Relaxed point defects in YCu3Al2 (Cmmm)

Each is one defect in a periodic cell, named by the atoms that it adds and removes. Nearby atoms may have rearranged, and its site needn't be the most stable one. Unless it was free, the lattice is the bulk crystal's, which may come from another functional.

One Y vacancy (Al16Cu24Y7), relaxed in r2SCAN:
47
Lattice="5.2332 0 8.2109 -5.2332 0 8.2109 -5.2332 -8.7486 0" pbc="T T T"
Y -2.617 -4.374 0
Al -3.923 -6.588 2.047
Al -1.31 -2.16 2.047
Cu -2.617 -7.311 4.105
Cu -5.233 -5.809 4.104
Y -2.617 -4.374 4.105
Cu 0 -2.94 4.104
Cu -2.617 -1.438 4.105
Y 0 0 4.167
Cu -2.535 0 6.133
Cu 2.535 0 6.133
Al -1.31 -6.588 6.164
Al -6.543 -6.544 6.185
Al -3.923 -6.544 6.185
Cu -5.233 -4.35 6.179
Cu 0 -4.398 6.179
Al -3.923 -2.16 6.164
Al -1.31 -2.205 6.185
Al 1.31 -2.205 6.185
Cu -7.941 -7.379 8.211
Cu -2.525 -7.379 8.211
Cu 0 -5.942 8.211
Cu -5.233 -5.779 8.211
Y -2.617 -4.374 8.211
Cu 0 -2.969 8.211
Cu -5.233 -2.806 8.211
Cu -2.708 -1.37 8.211
Cu 2.708 -1.37 8.211
Y 0 0 8.211
Al -6.543 -6.544 10.237
Al -3.923 -6.544 10.237
Cu -5.233 -4.35 10.243
Cu 0 -4.398 10.243
Al -1.31 -2.205 10.237
Al 1.31 -2.205 10.237
Al -1.31 -6.588 10.258
Al -3.923 -2.16 10.258
Cu -2.535 0 10.288
Cu 2.535 0 10.288
Cu -2.617 -7.311 12.316
Cu -5.233 -5.809 12.317
Y -2.617 -4.374 12.316
Cu 0 -2.94 12.317
Cu -2.617 -1.438 12.316
Y 0 0 12.255
Al -3.923 -6.588 14.375
Al -1.31 -2.16 14.375

One Cu vacancy (Al16Cu23Y8), relaxed in r2SCAN:
47
Lattice="5.2332 0 8.2109 -5.2332 0 8.2109 -5.2332 -8.7486 0" pbc="T T T"
Al -3.933 -6.56 2.04
Al -1.308 -2.188 2.033
Cu -2.617 -7.318 4.105
Cu -5.233 -5.796 4.106
Y -2.617 -4.382 4.105
Cu 0 -2.931 4.095
Cu -2.617 -1.441 4.105
Y 0 0 4.103
Al -6.547 -6.555 6.156
Al -3.919 -6.555 6.156
Al -1.301 -6.56 6.171
Cu -5.233 -4.373 6.158
Cu 0 -4.388 6.175
Al -3.925 -2.188 6.178
Al -1.307 -2.201 6.164
Al 1.307 -2.201 6.164
Cu -2.614 -0.002 6.158
Cu 2.614 -0.002 6.158
Y -5.233 -8.734 8.211
Y 0 -8.681 8.211
Cu -7.819 -7.333 8.211
Cu -2.648 -7.333 8.211
Cu -5.233 -5.793 8.211
Y -2.558 -4.403 8.211
Y 2.558 -4.403 8.211
Cu -5.233 -2.951 8.211
Cu 0 -2.878 8.211
Cu -2.615 -1.426 8.211
Cu 2.615 -1.426 8.211
Cu 0 -4.388 10.247
Al -3.925 -2.188 10.243
Al -6.547 -6.555 10.266
Al -3.919 -6.555 10.266
Al -1.301 -6.56 10.251
Cu -5.233 -4.373 10.264
Al -1.307 -2.201 10.258
Al 1.307 -2.201 10.258
Cu -2.614 -0.002 10.264
Cu 2.614 -0.002 10.264
Cu -2.617 -7.318 12.316
Cu -5.233 -5.796 12.316
Y -2.617 -4.382 12.316
Cu 0 -2.931 12.327
Cu -2.617 -1.441 12.316
Y 0 0 12.318
Al -3.933 -6.56 14.382
Al -1.308 -2.188 14.389

One Al vacancy (Al15Cu24Y8), relaxed in r2SCAN:
47
Lattice="5.2332 0 8.2109 -5.2332 0 8.2109 -5.2332 -8.7486 0" pbc="T T T"
Al -1.308 -2.187 2.053
Y -5.219 -8.739 4.138
Cu -2.601 -7.332 4.098
Cu -5.249 -5.79 4.098
Y -2.631 -4.383 4.138
Cu -0.011 -2.934 4.103
Cu -2.606 -1.44 4.103
Cu 0.007 -4.372 6.147
Cu -2.623 -0.002 6.147
Al -6.542 -6.561 6.158
Al -3.925 -6.561 6.15
Al -1.308 -6.561 6.158
Cu -5.227 -4.372 6.169
Al -3.925 -2.187 6.158
Al -1.308 -2.187 6.175
Al 1.308 -2.187 6.158
Cu 2.61 -0.002 6.169
Y -5.218 -8.739 8.205
Cu -7.834 -7.332 8.218
Cu -2.587 -7.318 8.214
Cu -5.263 -5.805 8.214
Cu -0.016 -5.79 8.218
Y -2.632 -4.384 8.205
Cu -0.001 -2.955 8.218
Cu -5.244 -2.934 8.213
Cu -2.616 -1.42 8.218
Cu 2.628 -1.44 8.213
Cu -7.842 -8.729 10.264
Cu -2.553 -8.741 10.264
Al -6.608 -6.576 10.264
Al -3.925 -6.561 10.264
Al -1.242 -6.547 10.264
Cu -5.297 -4.381 10.264
Cu -0.008 -4.394 10.264
Al -3.926 -2.187 10.264
Al -1.308 -2.187 10.264
Al 1.31 -2.188 10.264
Y -5.218 -8.739 12.322
Cu -2.587 -7.318 12.313
Cu -5.263 -5.805 12.313
Y -2.632 -4.384 12.322
Cu -0.001 -2.955 12.309
Cu -2.616 -1.42 12.309
Al -3.925 -6.561 14.377
Al -1.308 -2.187 14.352
Y -5.219 -8.739 16.389
Y -2.631 -4.383 16.389
